Relaxed surfaces of MoTe2As2 (P3m1)

Miller indices refer to the conventional cell with roughly a = 3.5 Å, c = 11.5 Å. A slab's termination, or an adsorbate's site, needn't be the most stable one. Unless it was free, the lattice is the bulk crystal's, which may come from another functional.

A (0001) slab (2 As, 1 Mo and 2 Te atoms), relaxed in r2SCAN+rVV10 with the first atom held:
5
Lattice="3.564 0 0 -1.782 3.0865 0 0 0 22.8506" pbc="T T F"
Te 0 2.058 10.862
Te 0 2.058 7.291
Mo 0 0 9.075
As 0 0 14.194
As 1.782 1.029 15.564

A (11-20) slab (14 As, 7 Mo and 14 Te atoms), relaxed in r2SCAN+rVV10 with the first 15 atoms held:
35
Lattice="6.173 0 0 0 11.746 0 0 0 25.272" pbc="T T F"
Mo 0 0.028 10.854
Te 2.058 1.816 10.854
As 0 5.144 10.854
As 4.115 6.514 10.854
Te 2.058 9.99 10.854
Mo 3.087 0.028 12.636
Te 5.144 1.816 12.636
As 3.087 5.144 12.636
As 1.029 6.514 12.636
Te 5.144 9.99 12.636
Mo 0 0.028 14.418
Te 2.058 1.816 14.418
As 0 5.144 14.418
As 4.115 6.514 14.418
Te 2.058 9.99 14.418
Te 2.676 1.381 6.691
Te 2.707 10.435 6.681
As 5.216 4.686 7.398
As 4.407 6.983 7.515
Mo 1.187 0.018 8.585
As 0.432 6.292 8.601
Mo 3.704 0.034 8.914
As 3.269 5.269 8.852
Te 5.528 1.942 9.002
Te 5.509 9.845 9.02
Te 5.528 1.942 16.27
Te 5.509 9.845 16.252
Mo 3.704 0.034 16.358
As 3.269 5.269 16.42
Mo 1.187 0.018 16.687
As 0.432 6.292 16.671
As 4.407 6.983 17.757
As 5.216 4.686 17.874
Te 2.676 1.381 18.581
Te 2.707 10.435 18.591

A (01-11) slab (12 As, 6 Mo and 12 Te atoms), relaxed in r2SCAN+rVV10 with the first 12 atoms held:
30
Lattice="3.564 0 0 -1.782 12.1447 0 0 0 31.1909" pbc="T T F"
As 0 6.544 11.96
Mo 0 1.596 13.26
As 0 8.392 13.602
Te 1.782 3.586 13.801
Te 1.782 0.132 14.709
As 1.782 7.328 14.945
Mo 1.782 2.381 16.245
As 1.782 9.177 16.587
Te 0 4.371 16.786
Te 0 0.916 17.694
As 0 8.113 17.931
Mo 0 3.165 19.231
As 0 7.422 7.496
Te 1.782 1.411 7.878
As 1.782 6.208 8.691
Te 0 9.754 8.924
Mo 1.782 11.839 8.99
Mo 1.782 0.968 10.552
As 1.782 7.651 10.683
Te 0 3.011 10.877
Te 1.782 11.378 11.727
As 0 9.856 19.689
Te 1.782 5.14 19.848
Te 1.782 1.664 20.653
As 1.782 8.57 20.826
Mo 1.782 3.868 22.23
As 1.782 9.745 22.968
Te 0 5.623 23.412
Te 0 2.455 23.668
As 0 8.424 23.975

A (10-13) slab (24 As, 12 Mo and 24 Te atoms), relaxed in r2SCAN+rVV10 with the first 22 atoms held:
60
Lattice="7.128 0 0 1.782 14.9568 0 0 0 29.1235" pbc="T T F"
Te 3.564 11.924 12.138
Te 7.128 11.924 12.138
Te 1.782 7.208 12.35
Te 5.346 7.208 12.35
Mo 3.564 9.247 12.647
Mo 7.128 9.247 12.647
As 3.564 0.218 13.39
As 7.128 0.218 13.39
As 1.782 1.931 13.431
As 5.346 1.931 13.431
Te 1.782 10.013 14.562
Te 5.346 10.013 14.562
Te 3.564 5.297 14.774
Te 7.128 5.297 14.774
Mo 1.782 7.336 15.071
Mo 5.346 7.336 15.071
As 3.564 13.264 15.814
As 7.128 13.264 15.814
As 3.564 0.02 15.855
As 7.128 0.02 15.855
Te 3.564 8.103 16.986
Te 7.128 8.103 16.986
Te 1.781 14.204 6.346
Te 5.346 11.167 7.43
Te 1.782 10.662 7.493
Mo 3.228 12.837 8.071
Mo 7.463 12.836 8.071
As 1.782 6.484 8.683
As 5.346 6.517 8.652
As 3.573 4.913 8.872
As 7.119 4.913 8.873
Te 5.346 13.883 9.535
Te 3.597 9.135 9.951
Te 7.095 9.134 9.951
Te 1.782 13.936 10.019
Mo 1.782 11.211 10.172
Mo 5.346 11.177 10.228
As 1.782 2.415 10.983
As 5.346 2.41 10.985
As 3.565 4.109 11.241
As 7.127 4.11 11.242
Te 1.765 3.334 17.118
Te 5.362 3.335 17.118
Mo 3.563 5.413 17.507
Mo 7.128 5.422 17.497
As 1.782 11.248 18.145
As 5.346 11.244 18.139
As 3.567 12.955 18.274
As 7.125 12.954 18.274
Te 1.767 6.302 19.424
Te 5.36 6.302 19.423
Mo 1.445 3.728 19.662
Mo 5.685 3.729 19.662
Te 3.565 1.758 19.966
As 5.344 10.65 20.565
As 1.783 10.65 20.569
As 3.563 9.084 20.814
As 7.128 9.09 20.82
Te 7.128 2.323 21.336
Te 3.565 3.846 21.621
